Relaxed structures from a DFT study of gaseous In(OH)2; name: dihydroxoindium

They can include metastable forms and fragments. An ion may have rearranged or come apart. Learned potentials proposed many of the starting structures.

The neutral form of In(OH)2 (2 H, 1 In and 2 O atoms, doublet), relaxed in ωB97X-D3(BJ):
5
pbc="F F F"
In 0.529 -0.346 0.208
O 0.64 1.105 -1.162
H 1.536 1.284 -1.462
O -1.325 -0.669 0.883
H -1.38 -1.374 1.533

The cation of In(OH)2 (2 H, 1 In and 2 O atoms, charge +1, singlet), relaxed in ωB97X-D3(BJ):
5
pbc="F F F"
In -0.064 0.098 0.021
O 0.797 1.105 -1.319
H 1.761 1.042 -1.373
O -1.076 -0.676 1.408
H -1.418 -1.569 1.263

The anion of In(OH)2 (2 H, 1 In and 2 O atoms, charge -1, singlet), relaxed in ωB97X-D3(BJ):
5
pbc="F F F"
In 0.404 1.118 -0.545
O 0.258 -1.002 -0.706
H 0.652 -1.301 -1.529
O -0.57 1.06 1.314
H -0.744 0.125 1.466
